Relaxed structures from a DFT study of the aqueous equilibrium [Co(H2O)6]²⁺ + H2NSO3⁻ ⇌ [Co(H2NSO3)(H2O)5]⁺ + H2O; ligand, in any protonation state: sulfamate

They can include metastable forms and fragments. Learned potentials proposed many of the starting structures.

A dissolved species (1 Co, 12 H, 1 N, 8 O and 1 S atoms, charge +1, quartet), relaxed in B3LYP-D4 in a continuum of water:
23
pbc="F F F"
Co 0.118 0.347 0.468
O 0.066 -0.285 -3.011
S -0.213 -1.543 -2.323
N 0.611 -1.361 -0.831
O -1.609 -1.696 -1.913
O 0.332 -2.712 -2.987
H 1.617 -1.291 -1.025
H 0.476 -2.215 -0.277
O -0.26 2.041 1.71
O -1.944 0.195 0.013
O -0.13 -1.07 2.042
O 2.146 0.498 1.042
O 0.445 1.694 -1.138
H 2.482 -0.212 1.612
H -2.344 1.013 -0.326
H -0.06 -0.715 2.943
H -0.099 2.497 -1.141
H -0.086 1.908 2.656
H -0.969 -1.559 2.021
H -1.162 2.398 1.662
H -2.071 -0.481 -0.694
H 2.405 1.328 1.474
H 0.249 1.218 -1.977

A dissolved species (1 Co, 10 H, 1 N, 7 O and 1 S atoms, charge +1, quartet), relaxed in B3LYP-D4 in a continuum of water:
20
pbc="F F F"
Co -0.055 -0.121 -0.358
O -0.702 -0.058 3.063
S -0.708 1.056 2.132
N 0.809 0.955 1.348
O -1.583 0.821 0.956
O -0.87 2.369 2.714
H 1.133 1.882 1.052
H 1.518 0.536 1.957
O 1.673 -0.73 -1.367
O -1.365 -1.064 -1.71
O -0.139 -1.886 0.809
O -0.119 1.627 -1.523
H 2.234 -1.385 -0.919
H 1.564 -1.051 -2.277
H -1.07 -1.904 -2.098
H -1.673 -0.522 -2.455
H 0.55 -2.555 0.662
H -0.194 -1.755 1.773
H -0.796 2.279 -1.276
H -0.205 1.507 -2.483

A dissolved species (1 Co, 12 H, 1 N, 8 O and 1 S atoms, charge +1, quartet), relaxed in B3LYP-D4 in a continuum of water:
23
pbc="F F F"
Co -0.027 0.549 0.288
O 0.733 -2.961 0.016
S 0.331 -2.445 -1.292
N 0.837 -0.809 -1.233
O 1.01 -3.079 -2.406
O -1.116 -2.341 -1.466
H 1.856 -0.79 -1.106
H 0.648 -0.382 -2.148
O -1.973 -0.136 -0.107
O -0.857 1.953 1.687
O 0.227 -0.946 1.766
O 1.923 1.246 0.711
O -0.189 2.141 -1.114
H -0.544 -1.073 2.341
H -0.405 1.902 -2.03
H -0.299 2.123 2.463
H -2.545 0.472 -0.602
H 2.005 2.157 1.038
H -1.716 1.679 2.048
H 2.453 0.698 1.313
H -0.834 2.822 -0.864
H -1.916 -0.965 -0.637
H 0.396 -1.817 1.336

A dissolved species (1 Co, 12 H, 1 N, 8 O and 1 S atoms, charge +1, quartet), relaxed in B3LYP-D4 in a continuum of water:
23
pbc="F F F"
Co 0.317 0.323 0.388
O -2.432 -1.676 -0.799
S -1.519 -1.425 -1.913
N -0.815 0.084 -1.505
O -0.371 -2.329 -1.953
O -2.185 -1.269 -3.193
H -1.561 0.789 -1.483
H -0.176 0.357 -2.261
O 1.32 -1.509 0.005
O -1.341 -0.516 1.412
O 1.878 1.311 -0.657
O 1.363 0.451 2.229
O -0.549 2.24 0.661
H 0.816 -2.029 -0.664
H 1.42 -2.085 0.779
H -1.11 -1.082 2.165
H -1.859 -1.077 0.789
H 2.432 1.913 -0.133
H 2.497 0.722 -1.119
H 1.051 1.124 2.856
H 2.323 0.58 2.164
H -0.049 2.864 1.212
H -1.452 2.24 1.02

A dissolved species with 12 outer waters (1 Co, 36 H, 1 N, 20 O and 1 S atoms, charge +1, quartet), relaxed in B3LYP-D4 in a continuum of water:
59
pbc="F F F"
Co 0.406 0.221 -0.625
O -2.541 -1.436 -2.031
S -1.418 -1.482 -2.976
N -0.525 -0.083 -2.632
O -0.486 -2.575 -2.68
O -1.828 -1.428 -4.366
H -1.141 0.726 -2.77
H 0.233 -0.015 -3.344
O 1.487 -1.612 -1.001
O -1.222 -0.79 0.285
O 2.041 1.323 -1.413
O 1.231 0.37 1.362
O -0.575 2.072 -0.411
H 0.884 -2.228 -1.468
H 1.763 -2.032 -0.15
H -0.973 -1.572 0.841
H -1.846 -1.129 -0.388
H 2.53 1.775 -0.687
H 2.692 0.757 -1.883
H 0.483 0.634 1.965
H 1.904 1.089 1.394
H -0.079 2.767 0.085
H -1.444 2.003 0.058
O -1.108 -4.42 -0.584
H -0.895 -3.82 -1.329
H -0.586 -5.219 -0.752
O -2.891 1.79 0.984
H -3.358 2.614 1.186
H -3.447 1.322 0.308
O 0.717 3.986 1.103
H 0.619 4.922 0.874
H 0.389 3.889 2.038
O -0.94 0.978 2.866
H -1.186 0.112 3.278
H -1.657 1.179 2.226
O -0.178 3.488 3.607
H 0.537 3.472 4.261
H -0.442 2.543 3.487
O -4.247 0.585 -1.044
H -3.686 -0.108 -1.449
H -5.079 0.137 -0.826
O -0.557 -3.01 1.707
H -0.739 -3.607 0.941
H 0.419 -2.898 1.736
O -1.514 -1.515 3.85
H -1.288 -2.118 3.106
H -2.454 -1.671 4.025
O 2.92 2.47 0.902
H 2.247 3.189 1.014
H 3.757 2.801 1.259
O 3.405 -0.685 -2.704
H 2.874 -1.236 -2.084
H 4.317 -1.011 -2.668
O 2.068 -2.21 1.571
H 1.909 -1.244 1.702
H 2.915 -2.421 1.992
O 1.542 -0.105 -4.65
H 1.724 0.77 -5.022
H 2.315 -0.304 -4.075
